Relaxed crystal structures

Ba4As2O (I4/mmm), relaxed in PBE:
{"group": "I4/mmm", "cell": {"a": 5.18, "c": 17.401}, "sites": [["Ba", "4c", 0, 0.5, 0], ["Ba", "4e", 0, 0, 0.1761], ["As", "4e", 0, 0, 0.3641], ["O", "2a", 0, 0, 0]]}

CsBaAs (P4/nmm), relaxed in PBE:
{"group": "P4/nmm", "origin": 2, "cell": {"a": 5.77, "c": 8.415}, "sites": [["Ba", "2a", 0.75, 0.25, 0], ["As", "2c", 0.25, 0.25, 0.1914], ["Cs", "2c", 0.25, 0.25, 0.6147]]}

Cs2BaAsI (P4/nmm), relaxed in PBE:
{"group": "P4/nmm", "origin": 2, "cell": {"a": 5.602, "c": 17.023}, "sites": [["Ba", "2a", 0.75, 0.25, 0], ["As", "2c", 0.25, 0.25, 0.1026], ["Cs", "2c", 0.25, 0.25, 0.3704], ["I", "2c", 0.25, 0.25, 0.5997], ["Cs", "2c", 0.25, 0.25, 0.8166]]}

Cs3Ba2As2I (P4/nmm), relaxed in PBE:
{"group": "P4/nmm", "origin": 2, "cell": {"a": 5.664, "c": 25.423}, "sites": [["Ba", "4f", 0.75, 0.25, 0.1675], ["As", "2c", 0.25, 0.25, 0.2351], ["Cs", "2c", 0.25, 0.25, 0.4132], ["I", "2c", 0.25, 0.25, 0.5663], ["Cs", "2c", 0.25, 0.25, 0.7109], ["As", "2c", 0.25, 0.25, 0.8982], ["Cs", "2c", 0.25, 0.25, 0.0388]]}

Cs2BaAsI (P63/mmc), relaxed in PBE:
{"group": "P6_3/mmc", "cell": {"a": 5.605, "c": 22.88}, "sites": [["Ba", "2b", 0, 0, 0.25], ["As", "2c", "1/3", "2/3", 0.25], ["Cs", "4f", "1/3", "2/3", 0.0955], ["I", "2a", 0, 0, 0]]}

Cs4BaAs2 (C2/c), relaxed in PBE:
{"group": "C2/c", "cell": {"a": 19.628, "b": 8.557, "c": 8.631, "beta": 100.55}, "sites": [["Ba", "4e", 0, 0.5272, 0.25], ["As", "8f", 0.0981, 0.299, 0.0638], ["Cs", "8f", 0.083, 0.1233, 0.4538], ["Cs", "8f", 0.2181, 0.5816, 0.3238]]}

Cs5BaAs2I (Cccm), relaxed in PBE:
{"group": "Cccm", "cell": {"a": 8.538, "b": 26.911, "c": 8.528}, "sites": [["Cs", "4a", 0, 0, 0.25], ["Cs", "8h", 0, 0.1458, 0.25], ["Cs", "8h", 0, 0.3434, 0.25], ["Ba", "4b", 0, 0.5, 0.25], ["As", "8l", 0.2156, 0.5729, 0], ["I", "4e", 0.25, 0.25, 0]]}

Cs4Ba2As2Te (I4/mmm), relaxed in PBE:
{"group": "I4/mmm", "cell": {"a": 5.941, "c": 26.036}, "sites": [["Ba", "4d", 0, 0.5, 0.25], ["As", "4e", 0, 0, 0.3115], ["Cs", "8g", 0, 0.5, 0.0913], ["Te", "2a", 0, 0, 0]]}

Cs3Ba2As2I (C2/c), relaxed in PBE:
{"group": "C2/c", "cell": {"a": 8.283, "b": 26.23, "c": 8.293, "beta": 94.34}, "sites": [["Ba", "4e", 0, 0.001, 0.25], ["Ba", "4e", 0, 0.4843, 0.25], ["As", "8f", 0.2454, 0.0608, 0.0172], ["Cs", "4e", 0, 0.1524, 0.25], ["Cs", "4e", 0, 0.8458, 0.25], ["Cs", "4e", 0, 0.6508, 0.25], ["I", "4d", 0.25, 0.25, 0.5]]}
